Crystal record: PbAl4Sb4S (R3m)

PbAl4Sb4S was built from CdAl4Sb4S (R3m; itself a constructed crystal) by replacing Cd by Pb.

We optimised the atoms and lattice with plane-wave HSE06 in our DFT code, keeping the symmetry. For comparison we relaxed it with r2SCAN (our DFT code).

Computing times, on virtual CPUs of a shared AMD EPYC server
Method | k-points | One run
HSE06 (our DFT code) | 4×4×4 | 1.9 min on 2 CPUs
r2SCAN (our DFT code) | 7×7×7 | 2.4 min on 1 CPU
r2SCAN+rVV10 (our DFT code) | 7×7×7 | 93 s on 1 CPU
TASK (VASP) | 7×7×7 | not given
HISS (our DFT code) | 4×4×4 | 1.8 min on 2 CPUs
One run is the wall time to compute the 10-atom cell from scratch, at fixed geometry with those k-points, plus any analysis of its bands, orbitals and charges, which differs between methods. Semilocal runs correct the energies, forces and stresses of HSE06 (our DFT code) and HISS (our DFT code) for a coarse k-mesh, and a single run's time leaves them out.

A machine-learned potential finds that this structure, once disturbed, distorts and gains at least 24 meV per atom. Spin-orbit coupling is left out of the properties listed below, though the crystal holds Pb and Sb. The formation energy's elemental references include the S8 molecule. The HSE06 k-mesh is coarse, which can put its gap about 0.05 eV off.

Property | Method and value
Band gap (eV) | HSE06 gives 1.07, r2SCAN gives 0.78
Formation energy (eV/atom) | HSE06 gives −0.294, r2SCAN gives −0.300
Volume per atom (Å³) | HSE06 gives 30.52, r2SCAN gives 30.59
Harmonic-mean electron mass (m_e) | r2SCAN gives 0.511

In HSE06 the gap is indirect. TASK in the program VASP disagrees on the band gap, giving 1.45 eV. PBEsol in our DFT code disagrees on the formation energy, giving −0.153 eV/atom.

At 0 K, HSE06 finds no imaginary vibration at the zone centre, though PBEsol in our DFT code finds a vibration that is very soft or unstable.

The crystal is trigonal (R3m). Its primitive cell in JSON:
{"lattice_angstrom": [[-2.2022, 3.8144, 0.0], [2.2022, 3.8144, 0.0], [-2.2022, -1.2715, -18.1668]], "species": ["Al", "Al", "Al", "Al", "S", "Pb", "Sb", "Sb", "Sb", "Sb"], "fractional": [[0.8054, 0.3891, 0.5837], [0.6022, 0.7956, 0.1935], [0.4071, 0.1858, 0.7787], [0.2039, 0.5923, 0.3884], [0.6441, 0.7118, 0.0677], [0.9992, 0.0017, 0.0025], [0.8548, 0.2905, 0.4357], [0.4564, 0.0872, 0.6308], [0.2532, 0.4936, 0.2404], [0.0576, 0.8847, 0.8271]]}